Relaxed crystal structures

K2HfS3 (Cmc21), relaxed in r2SCAN+rVV10:
{"group": "Cmc2_1", "cell": {"a": 12.042, "b": 8.248, "c": 6.792}, "sites": [["K", "8b", 0.1603, 0.66, 0.28], ["Hf", "4a", 0, 0.0882, 0.2473], ["S", "4a", 0, 0.3659, 0.1887], ["S", "8b", 0.1407, 0.9795, 0.0114]]}

K2HfS3 (P63/mcm), relaxed in r2SCAN+rVV10:
{"group": "P6_3/mcm", "cell": {"a": 7.312, "c": 6.601}, "sites": [["K", "4d", "1/3", "2/3", 0], ["Hf", "2b", 0, 0, 0], ["S", "6g", 0.2697, 0, 0.25]]}

Rb2HfS3 (P63/mcm), relaxed in r2SCAN+rVV10:
{"group": "P6_3/mcm", "cell": {"a": 7.588, "c": 6.673}, "sites": [["Rb", "4d", "1/3", "2/3", 0], ["Hf", "2b", 0, 0, 0], ["S", "6g", 0.259, 0, 0.25]]}

K4HfS4 (P-421c), relaxed in r2SCAN+rVV10:
{"group": "P-42_1c", "cell": {"a": 8.455, "c": 7.599}, "sites": [["Hf", "2a", 0, 0, 0], ["S", "8e", 0.0855, 0.221, 0.1727], ["K", "8e", 0.2004, 0.5766, 0.0374]]}

Li2HfS3 (C2/m), relaxed in r2SCAN+rVV10:
{"group": "C2/m", "cell": {"a": 6.352, "b": 10.994, "c": 6.384, "beta": 109.46}, "sites": [["Hf", "4g", 0, 0.1671, 0], ["Li", "2b", 0, 0.5, 0], ["Li", "2c", 0, 0, 0.5], ["Li", "4h", 0, 0.3344, 0.5], ["S", "4i", 0.2349, 0, 0.2435], ["S", "8j", 0.2534, 0.3273, 0.241]]}
